Relaxed crystal structures

CsSnBr3 (P4/mbm), relaxed in r2SCAN:
{"group": "P4/mbm", "cell": {"a": 8.16, "c": 5.882}, "sites": [["Cs", "2c", 0, 0.5, 0.5], ["Sn", "2a", 0, 0, 0], ["Br", "2b", 0, 0, 0.5], ["Br", "4g", 0.2068, 0.7068, 0]]}
